Relaxed point defects in AgMg2GaTe4 (I-42m)

Each is one defect in a periodic cell, named by the atoms that it adds and removes. Nearby atoms may have rearranged, and its site needn't be the most stable one. Unless it was free, the lattice is the bulk crystal's, which may come from another functional.

Ca in place of one Ga atom (Ag6CaGa5Mg12Te24, charge +1), loosely relaxed in r2SCAN+rVV10:
48
Lattice="3.2016 -9.6048 -6.1992 3.2016 9.6048 -6.1992 9.6048 -3.2016 6.1992" pbc="T T T"
Mg 6.195 3.15 -9.528
Mg 6.371 -3.082 -9.34
Te 7.426 1.02 -8.159
Te 11.12 -1.615 -7.874
Te 4.779 4.725 -7.774
Te 5.45 -0.97 -7.73
Te 7.78 -4.667 -7.531
Ga 12.626 -0.085 -6.401
Ga 6.304 -6.391 -6.23
Ag 9.683 -3.189 -6.069
Ag 3.245 3.285 -5.927
Ca 7.847 1.431 -5.09
Te 14.175 -1.57 -4.929
Te 4.83 7.79 -4.937
Te 7.9 -7.924 -4.803
Te 11.337 -4.905 -4.685
Te 11.158 1.357 -4.697
Te 7.765 4.743 -4.694
Te 4.878 -4.904 -4.606
Te 8.037 -1.55 -4.598
Te 4.869 1.545 -4.558
Mg 6.362 -9.741 -3.411
Mg 9.569 -6.41 -3.199
Mg 12.924 -3.241 -3.122
Mg 6.465 -3.148 -3.107
Mg 12.745 3.113 -3.144
Mg 3.222 0.037 -3.036
Mg 9.706 -0.349 -2.837
Mg 6.057 3.27 -2.845
Te 11.006 -8.135 -1.59
Te 8.087 1.67 -1.617
Te 11.08 4.691 -1.61
Te 8.156 -4.708 -1.538
Te 4.725 -1.739 -1.516
Te 1.596 1.682 -1.51
Te 11.4 -1.775 -1.295
Ga 3.164 -3.336 -0.185
Ag 6.41 0.007 -0.102
Ga 9.594 3.192 -0.056
Ag 12.738 6.35 -0.112
Ga 9.68 -3.231 0.016
Ag 12.386 -6.849 0.387
Ag 6.86 -5.956 0.47
Te 8.054 -1.709 1.42
Te 11.128 -4.753 1.589
Te 11.064 1.739 1.556
Mg 6.353 -3.253 2.984
Mg 9.551 -0.037 3.049

Ca in place of one Ga atom (Ag6CaGa5Mg12Te24, charge +3), loosely relaxed in r2SCAN+rVV10:
48
Lattice="3.2016 -9.6048 -6.1992 3.2016 9.6048 -6.1992 9.6048 -3.2016 6.1992" pbc="T T T"
Mg 6.361 -2.894 -9.272
Te 7.739 1.202 -8.219
Te 11.203 -1.676 -7.953
Te 5.593 -0.601 -7.686
Te 4.733 4.56 -7.712
Te 7.818 -4.421 -7.45
Ga 6.293 6.112 -6.288
Ga 6.452 -6.184 -6.118
Ag 9.717 -2.952 -5.982
Ag 3.073 3.267 -5.904
Ag 9.792 3.278 -5.88
Te 14.454 -1.526 -5.158
Ca 7.065 1.281 -5.207
Te 4.85 7.852 -4.966
Te 8.018 -7.833 -4.856
Te 11.197 1.193 -4.821
Te 11.395 -4.712 -4.674
Te 7.641 4.499 -4.662
Te 4.871 -4.773 -4.626
Te 7.933 -1.481 -4.482
Te 4.071 1.838 -3.763
Mg 6.553 -9.746 -3.512
Mg 3.09 -6.412 -3.356
Mg 9.541 6.19 -3.289
Mg 9.659 -6.299 -3.228
Mg 13.067 -3.033 -3.222
Mg 12.667 2.891 -3.18
Mg 6.51 -3.208 -3
Mg 3.04 -0.592 -2.887
Mg 9.765 -0.291 -2.896
Mg 6.156 3.346 -2.485
Te 11.08 -8.138 -1.749
Te 1.882 1.852 -1.665
Te 11.146 4.643 -1.672
Te 8.171 1.663 -1.569
Te 8.076 -4.882 -1.479
Te 4.777 -1.905 -1.301
Te 11.372 -1.836 -1.304
Ga 9.534 -9.705 -0.352
Ag 6.499 0.01 -0.074
Ga 9.612 -3.322 -0.043
Ga 9.587 3.319 -0.037
Ag 12.404 -6.877 0.238
Te 8.053 -1.803 1.403
Te 11 -4.946 1.512
Te 11.071 1.903 1.587
Mg 9.561 -0.028 2.867
Ag 9.712 -3.247 5.849

Ca in place of one Ga atom (Ag6CaGa5Mg12Te24, charge +2, atomic moments summing to 0.6 μB), loosely relaxed in r2SCAN+rVV10:
48
Lattice="3.2016 -9.6048 -6.1992 3.2016 9.6048 -6.1992 9.6048 -3.2016 6.1992" pbc="T T T"
Mg 6.198 3.145 -9.531
Mg 6.369 -3.073 -9.343
Te 7.412 1.013 -8.145
Te 11.113 -1.613 -7.869
Te 4.781 4.729 -7.777
Te 5.436 -0.984 -7.705
Te 7.77 -4.673 -7.535
Ga 12.636 -0.087 -6.412
Ga 6.305 -6.403 -6.224
Ag 9.673 -3.201 -6.089
Ag 3.239 3.28 -5.968
Ca 7.884 1.483 -5.105
Te 14.182 -1.571 -4.936
Te 4.825 7.795 -4.938
Te 7.897 -7.93 -4.799
Te 11.335 -4.908 -4.676
Te 11.161 1.36 -4.708
Te 7.767 4.747 -4.699
Te 4.874 -4.907 -4.614
Te 8.007 -1.552 -4.593
Te 4.847 1.545 -4.533
Mg 6.352 -9.738 -3.407
Mg 9.563 -6.426 -3.198
Mg 6.443 -3.186 -3.088
Mg 12.94 -3.241 -3.127
Mg 12.741 3.116 -3.15
Mg 3.195 -0.003 -3.01
Mg 9.715 -0.315 -2.839
Mg 6.103 3.288 -2.826
Te 11.015 -8.131 -1.59
Te 8.081 1.658 -1.608
Te 11.086 4.701 -1.613
Te 8.174 -4.706 -1.54
Te 4.737 -1.737 -1.5
Te 1.595 1.686 -1.511
Te 11.395 -1.776 -1.311
Ga 3.159 -3.331 -0.185
Ag 6.408 0.009 -0.079
Ga 9.601 3.199 -0.083
Ga 9.684 -3.23 0.019
Ag 12.394 -6.844 0.377
Ag 6.88 -5.931 0.474
Te 8.055 -1.711 1.416
Te 11.13 -4.761 1.583
Te 11.063 1.734 1.553
Mg 6.354 -3.248 2.983
Mg 9.543 -0.048 3.049
Ag 9.543 -3.248 6.087

Ca in place of one Ga atom (Ag16CaGa15Mg32Te64, charge -1), relaxed in r2SCAN+rVV10:
128
Lattice="0 -12.8064 -12.3984 -12.8064 0 -12.3984 12.8064 0 -12.3984" pbc="T T T"
Ag -0.002 -12.799 -37.178
Te 1.73 -11.07 -32.674
Ga -6.372 -12.804 -30.973
Ca 0.01 -12.801 -30.997
Ga 6.393 -12.801 -30.995
Ga 0.009 -6.41 -30.987
Ag 3.226 -9.58 -30.89
Te 4.88 -11.302 -29.456
Te 1.506 -7.93 -29.45
Te -1.689 -11.107 -29.267
Mg -6.377 -9.599 -27.906
Mg 6.404 -9.604 -27.889
Mg -3.2 -6.426 -27.91
Mg 3.205 -6.41 -27.88
Mg -3.243 -12.751 -27.8
Mg -0.04 -9.562 -27.794
Te 1.703 -11.127 -26.28
Te 8.09 -11.124 -26.301
Te 4.74 -8.076 -26.275
Te 1.677 -4.726 -26.294
Te -4.792 -11.112 -26.216
Te -1.704 -8.027 -26.22
Ag 0.013 -12.801 -24.789
Ag 6.407 -12.753 -24.777
Ga -3.228 -9.589 -24.765
Ga 3.214 -9.615 -24.777
Ag -6.406 -6.403 -24.788
Ag 0.047 -6.413 -24.773
Ag 6.414 -6.404 -24.76
Ga 3.187 -3.193 -24.785
Te -8.024 -11.093 -23.364
Te -1.706 -4.785 -23.365
Te -1.676 -11.129 -23.294
Te 4.739 -11.128 -23.262
Te 11.132 -11.125 -23.287
Te -4.752 -8.064 -23.261
Te 1.69 -8.087 -23.274
Te 8.089 -8.086 -23.284
Te 4.724 -4.723 -23.292
Te 1.676 -1.668 -23.289
Mg -9.565 -12.734 -21.769
Mg -0.062 -3.242 -21.776
Mg -3.2 -12.795 -21.687
Mg -6.425 -9.595 -21.671
Mg -0.01 -9.6 -21.686
Mg 6.437 -9.624 -21.662
Mg -9.602 -6.426 -21.668
Mg -3.209 -6.39 -21.683
Mg 3.204 -6.399 -21.679
Mg 9.614 -6.407 -21.685
Mg -6.397 -3.206 -21.679
Mg 6.394 -3.198 -21.682
Te -1.709 -1.713 -20.285
Te -4.877 -11.269 -20.088
Te 1.529 -11.279 -20.091
Te 7.967 -11.303 -20.094
Te -1.531 -7.916 -20.088
Te 4.887 -7.934 -20.101
Te 11.315 -7.931 -20.119
Te -4.893 -4.889 -20.073
Te 1.511 -4.856 -20.129
Te 7.933 -4.877 -20.102
Te 4.871 -1.492 -20.127
Te -7.936 -7.935 -20.048
Ga 0.001 -12.805 -18.592
Ag -3.204 -9.592 -18.577
Ag 3.204 -9.592 -18.581
Ag 9.632 -9.573 -18.615
Ga -6.411 -6.407 -18.586
Ga -0.005 -6.363 -18.603
Ga 6.41 -6.406 -18.596
Ag -9.592 -3.193 -18.566
Ag -3.261 -3.216 -18.57
Ag 3.213 -3.192 -18.646
Ag 9.604 -3.205 -18.586
Te -1.525 -11.276 -17.094
Te 4.885 -11.272 -17.096
Te -4.877 -7.923 -17.082
Te 1.523 -7.907 -17.11
Te 7.934 -7.93 -17.124
Te -7.928 -4.878 -17.077
Te 4.877 -4.871 -17.146
Te 11.279 -4.879 -17.099
Te -1.517 -4.845 -17.085
Te -4.864 -1.513 -17.051
Te 7.928 -1.528 -17.105
Te 1.714 -1.701 -16.878
Mg 3.207 -12.791 -15.492
Mg 0.012 -9.591 -15.504
Mg -3.192 -6.381 -15.505
Mg 3.213 -6.377 -15.526
Mg -6.395 -3.205 -15.482
Mg 6.389 -3.215 -15.525
Mg 12.799 -3.205 -15.492
Mg 9.603 -0.008 -15.499
Mg 0.053 -3.247 -15.419
Mg 3.265 -0.059 -15.403
Te 1.679 -11.118 -13.896
Te -1.682 -8.078 -13.911
Te 4.746 -8.054 -13.942
Te 8.061 -4.751 -13.938
Te -4.72 -4.729 -13.875
Te -8.09 -1.684 -13.901
Te -1.671 -1.677 -13.887
Te 11.125 -1.68 -13.894
Te 1.703 -4.788 -13.833
Te 4.803 -1.712 -13.824
Ga -3.187 -9.609 -12.391
Ga 3.225 -9.571 -12.427
Ag -0.05 -6.4 -12.385
Ga -3.185 -3.188 -12.388
Ga 3.228 -3.23 -12.375
Ga 9.576 -3.228 -12.426
Ag -6.418 -0.062 -12.364
Te 1.701 -8.017 -10.965
Te 8.021 -1.706 -10.961
Te 4.741 -4.753 -10.859
Te -1.674 -4.719 -10.876
Te -4.719 -1.682 -10.874
Te 1.692 -1.681 -10.896
Mg 0.064 -9.561 -9.368
Mg 9.562 -0.062 -9.372
Mg 0.02 -3.201 -9.288
Mg 3.212 -0.011 -9.282
Te 1.543 -4.873 -7.679
Te -1.523 -1.527 -7.695
Te 4.895 -1.525 -7.675
Te 1.526 -1.521 -4.686

Ca in place of one Ga atom (Ag16CaGa15Mg32Te64, atomic moments summing to 0.7 μB), relaxed in r2SCAN+rVV10:
128
Lattice="0 -12.8064 -12.3984 -12.8064 0 -12.3984 12.8064 0 -12.3984" pbc="T T T"
Te 1.714 -11.09 -32.673
Ag 3.226 -9.583 -30.918
Te 4.88 -11.295 -29.472
Te 1.515 -7.932 -29.467
Te -1.688 -11.116 -29.265
Mg 6.408 -9.607 -27.889
Mg -3.194 -6.424 -27.921
Mg 3.206 -6.412 -27.88
Mg -3.25 -12.761 -27.788
Mg -0.017 -9.568 -27.802
Te 1.707 -11.132 -26.28
Te 8.093 -11.129 -26.303
Te 4.745 -8.078 -26.281
Te 1.677 -4.726 -26.298
Te -4.796 -11.105 -26.213
Te -1.706 -8.039 -26.23
Ag 0.016 -12.802 -24.791
Ag 6.403 -12.759 -24.791
Ga -3.225 -9.593 -24.753
Ga 3.223 -9.614 -24.781
Ag 0.046 -6.423 -24.79
Ag 6.415 -6.412 -24.76
Ga 3.193 -3.195 -24.789
Te -8.027 -11.091 -23.365
Te -1.71 -4.798 -23.386
Te -1.673 -11.134 -23.295
Te 4.744 -11.135 -23.27
Te 11.141 -11.131 -23.303
Te -4.753 -8.056 -23.264
Te 1.69 -8.089 -23.285
Te 8.092 -8.09 -23.287
Te 4.726 -4.725 -23.299
Te 1.675 -1.66 -23.307
Mg -9.56 -12.749 -21.772
Mg -0.027 -3.266 -21.809
Mg -3.198 -12.801 -21.689
Mg -6.414 -9.602 -21.674
Mg -0.004 -9.604 -21.69
Mg 6.441 -9.627 -21.665
Mg -9.607 -6.42 -21.669
Mg -3.202 -6.394 -21.679
Mg 3.21 -6.404 -21.688
Mg 9.614 -6.412 -21.685
Mg -6.402 -3.203 -21.675
Mg 6.395 -3.202 -21.686
Te -1.755 -1.765 -20.357
Te -4.874 -11.273 -20.092
Te 1.53 -11.279 -20.093
Te 7.972 -11.304 -20.091
Te -7.928 -7.932 -20.055
Te -1.525 -7.919 -20.092
Te 4.889 -7.94 -20.107
Te 11.312 -7.935 -20.116
Te -4.894 -4.891 -20.068
Te 1.518 -4.859 -20.132
Te 7.936 -4.876 -20.106
Te 4.872 -1.497 -20.128
Ga -6.409 -12.805 -18.601
Ag -3.198 -9.597 -18.586
Ag 3.204 -9.595 -18.589
Ag 9.639 -9.582 -18.608
Ga -12.799 -6.408 -18.594
Ga -6.41 -6.408 -18.561
Ga 0.001 -6.369 -18.608
Ga 6.414 -6.409 -18.605
Ag -9.595 -3.192 -18.576
Ag -3.254 -3.22 -18.558
Ag 3.212 -3.193 -18.647
Ag 9.607 -3.205 -18.593
Ga -6.374 0.001 -18.578
Ca -0.034 -0.046 -18.618
Te 4.878 -4.874 -17.152
Te -1.524 -11.278 -17.101
Te 4.886 -11.272 -17.103
Te -4.867 -7.931 -17.085
Te 1.526 -7.91 -17.115
Te 7.938 -7.935 -17.129
Te -7.935 -4.872 -17.08
Te -1.515 -4.851 -17.089
Te 11.282 -4.877 -17.105
Te -4.864 -1.519 -17.056
Te 7.931 -1.529 -17.112
Te 1.712 -1.709 -16.878
Mg 3.209 -12.796 -15.501
Mg 0.009 -9.593 -15.513
Mg 6.423 -9.597 -15.514
Mg -3.193 -6.385 -15.499
Mg 3.213 -6.38 -15.531
Mg -6.396 -3.211 -15.476
Mg 6.395 -3.217 -15.535
Mg 0.044 -3.252 -15.407
Mg 3.267 -0.046 -15.413
Te 1.681 -11.118 -13.911
Te -1.674 -8.079 -13.912
Te 4.746 -8.052 -13.94
Te 8.061 -4.758 -13.945
Te -4.721 -4.735 -13.874
Te -8.088 -1.681 -13.902
Te -1.673 -1.68 -13.88
Te 11.129 -1.679 -13.908
Te 1.71 -4.791 -13.827
Te 4.797 -1.72 -13.832
Ag 0 -12.798 -12.404
Ga -3.186 -9.607 -12.396
Ga 3.22 -9.576 -12.437
Ag -0.045 -6.404 -12.383
Ag 6.402 -6.403 -12.396
Ga -3.19 -3.197 -12.383
Ga 3.227 -3.227 -12.36
Ga 9.582 -3.225 -12.449
Ag -6.419 -0.057 -12.366
Te 1.703 -8.023 -10.964
Te 8.011 -1.717 -10.979
Te 4.749 -4.759 -10.861
Te -1.672 -4.725 -10.878
Te -4.723 -1.681 -10.88
Te 1.69 -1.678 -10.894
Mg 0.049 -9.562 -9.368
Mg 9.541 -0.037 -9.404
Mg 0.017 -3.201 -9.29
Mg 3.213 -0.008 -9.283
Te 1.541 -4.873 -7.682
Te -1.521 -1.529 -7.698
Te 4.895 -1.524 -7.678
Ga 0.002 0 -6.198
Te 1.53 -1.521 -4.695
Mg 0 -3.204 -3.105
Mg -3.201 -0.005 -3.111
